Relaxed structures: Fm-3m Al(111) on C2/m Lu2Si2O7(010)

9 cells of Al(111) on 2 of Lu2Si2O7(010), with [1-21] along [001]; the film is strained by +4.0% and −4.0% in the plane and +0.4% along its normal. The learned potential PET-MAD placed the film on the substrate, for up to three pairs of terminations. DFT then relaxed up to 6 Å on each side of the interface, with the rest of the substrate held and the rest of the film rigid, and the same atoms of each slab alone.

The interface (Al54Lu20O70Si20), relaxed in r2SCAN+rVV10:
164
Lattice="4.6994 0 0 1.882 13.1031 0 0 0 48" pbc="T T F"
O 0.819 1.763 6.67
Lu 3.992 3.27 6.664
O 2.48 4.79 6.669
O 4.11 8.315 6.67
Lu 2.583 9.822 6.664
O 5.77 11.341 6.669
Si 1.604 1.431 8.03
Si 1.688 5.116 8.028
Si 4.895 7.983 8.03
Si 4.979 11.668 8.028
O 0.942 6.55 8.053
O 4.232 13.101 8.053
O 2.877 2.465 8.196
O 5.115 4.083 8.191
O 1.468 9.016 8.196
O 3.707 10.635 8.191
O 0.686 1.53 9.397
O 2.604 5.016 9.397
O 3.977 8.082 9.397
O 5.895 11.568 9.397
Lu 3.998 3.276 9.878
Lu 2.589 9.828 9.878
Lu 4.698 0 10.785
Lu 3.289 6.551 10.785
O 3.292 1.712 11.203
O 4.697 4.839 11.203
O 1.883 8.264 11.203
O 3.289 11.391 11.203
O 1.165 0.741 12.538
Si 2.373 1.824 12.538
O 1.645 3.276 12.538
Si 0.917 4.728 12.538
O 2.125 5.811 12.538
O 4.456 7.293 12.538
Si 5.664 8.375 12.538
O 4.936 9.827 12.538
Si 4.208 11.28 12.538
O 5.416 12.362 12.538
O 3.3 1.722 13.877
O 4.69 4.83 13.877
O 1.892 8.273 13.877
O 3.281 11.382 13.877
Lu 0 0 14.221
Lu 3.291 6.552 14.221
Lu 3.995 3.276 15.221
Lu 2.586 9.827 15.221
O 0.695 1.554 15.566
O 2.596 4.997 15.566
O 3.985 8.106 15.566
O 5.887 11.549 15.566
O 2.35 0 16.905
Si 1.622 1.452 16.905
O 2.829 2.535 16.905
O 5.16 4.017 16.905
Si 1.669 5.099 16.905
O 0.941 6.552 16.905
Si 4.913 8.004 16.905
O 1.421 9.086 16.905
O 3.752 10.568 16.905
Si 4.959 11.651 16.905
O 0.695 1.554 18.244
O 2.596 4.997 18.244
O 3.985 8.106 18.244
O 5.887 11.549 18.244
Lu 3.995 3.276 18.589
Lu 2.586 9.827 18.589
Lu 0 0 19.589
Lu 3.291 6.552 19.589
O 3.3 1.722 19.934
O 4.69 4.83 19.934
O 1.892 8.273 19.934
O 3.281 11.382 19.934
O 1.165 0.741 21.273
Si 2.373 1.824 21.273
O 1.645 3.276 21.273
Si 0.917 4.728 21.273
O 2.125 5.811 21.273
O 4.456 7.293 21.273
Si 5.664 8.375 21.273
O 4.936 9.827 21.273
Si 4.208 11.28 21.273
O 5.416 12.362 21.273
O 3.295 1.706 22.614
O 4.687 4.822 22.61
O 1.892 8.277 22.607
O 3.287 11.405 22.61
Lu 4.698 0.005 22.969
Lu 3.293 6.55 22.957
Lu 2.596 9.852 23.927
Lu 3.98 3.256 23.952
O 2.574 4.923 24.232
O 0.694 1.566 24.325
O 3.966 8.178 24.266
O 5.92 11.555 24.363
O 5.601 6.542 25.305
Si 1.612 5.106 25.523
Si 4.948 8 25.544
O 2.377 0.017 25.6
O 5.094 4.043 25.646
O 1.482 9.045 25.599
O 3.739 10.595 25.649
Si 1.628 1.449 25.657
O 2.83 2.545 25.686
Si 4.961 11.669 25.679
O 2.479 5.076 26.9
O 0.719 1.564 27.007
O 4.145 8.128 26.959
O 5.809 11.47 27.069
Lu 3.948 3.371 27.349
Lu 2.608 9.764 27.269
Al 1.744 5.578 28.525
Al 1.079 0.881 28.708
Al 4.797 7.738 28.674
Al 5.572 12.033 28.878
Al 3.49 1.721 29.874
Al 1.221 3.361 29.887
Al 3.948 5.399 29.876
Al 2.467 8.064 29.872
Al 3.239 10.968 29.895
Al 5.055 7.865 31.738
Al 2.905 3.485 32.044
Al 4.994 10.772 31.996
Al 2.968 0.499 32.116
Al 0.596 1.959 32.105
Al 5.217 4.956 32.127
Al 2.746 6.447 32.125
Al 2.531 12.246 32.106
Al 2.66 9.366 32.166
Al 4.6 0.577 34.382
Al 2.198 2.033 34.382
Al 4.496 3.489 34.382
Al 2.094 4.945 34.382
Al 4.392 6.401 34.382
Al 1.99 7.857 34.382
Al 4.288 9.312 34.382
Al 1.886 10.768 34.382
Al 4.184 12.224 34.382
Al 1.467 0.577 36.688
Al 3.765 2.033 36.688
Al 1.363 3.489 36.688
Al 3.661 4.945 36.688
Al 1.259 6.401 36.688
Al 3.557 7.857 36.688
Al 5.854 9.312 36.688
Al 3.453 10.768 36.688
Al 5.75 12.224 36.688
Al 3.085 0.548 38.983
Al 0.684 2.004 38.983
Al 2.981 3.46 38.983
Al 5.279 4.916 38.983
Al 2.877 6.372 38.983
Al 5.175 7.827 38.983
Al 2.773 9.283 38.983
Al 5.071 10.739 38.983
Al 2.67 12.195 38.983
Al 4.676 0.519 41.304
Al 2.274 1.975 41.304
Al 4.572 3.431 41.304
Al 2.17 4.887 41.304
Al 4.468 6.343 41.304
Al 2.066 7.799 41.304
Al 4.364 9.255 41.304
Al 1.962 10.711 41.304
Al 4.26 12.166 41.304

The strained slab of Fm-3m Al(111) alone (Al54), relaxed in r2SCAN+rVV10:
54
Lattice="4.6994 0 0 1.882 13.1031 0 0 0 25.6" pbc="T T F"
Al 1.359 0.656 7.035
Al 3.656 2.11 7.034
Al 1.255 3.566 7.033
Al 3.553 5.023 7.033
Al 1.154 6.479 7.031
Al 3.451 7.934 7.032
Al 5.748 9.39 7.033
Al 3.346 10.846 7.033
Al 5.642 12.302 7.034
Al 2.956 0.617 9.354
Al 0.554 2.074 9.353
Al 2.852 3.529 9.353
Al 5.147 4.985 9.353
Al 2.746 6.44 9.353
Al 5.044 7.897 9.353
Al 2.643 9.353 9.353
Al 4.941 10.809 9.353
Al 2.539 12.265 9.352
Al 4.564 0.594 11.646
Al 2.162 2.049 11.646
Al 4.46 3.505 11.646
Al 2.058 4.961 11.646
Al 4.356 6.417 11.646
Al 1.954 7.873 11.646
Al 4.252 9.329 11.646
Al 1.851 10.785 11.646
Al 4.148 12.241 11.646
Al 1.431 0.594 13.952
Al 3.729 2.049 13.952
Al 1.327 3.505 13.952
Al 3.625 4.961 13.952
Al 1.223 6.417 13.952
Al 3.521 7.873 13.952
Al 5.819 9.329 13.952
Al 3.417 10.785 13.952
Al 5.715 12.241 13.952
Al 3.049 0.564 16.248
Al 0.648 2.02 16.248
Al 2.946 3.476 16.248
Al 5.243 4.932 16.248
Al 2.842 6.388 16.248
Al 5.139 7.844 16.248
Al 2.738 9.3 16.248
Al 5.035 10.756 16.248
Al 2.634 12.212 16.248
Al 4.64 0.536 18.569
Al 2.238 1.992 18.569
Al 4.536 3.448 18.569
Al 2.134 4.903 18.569
Al 4.432 6.359 18.569
Al 2.03 7.815 18.569
Al 4.328 9.271 18.569
Al 1.927 10.727 18.569
Al 4.224 12.183 18.569
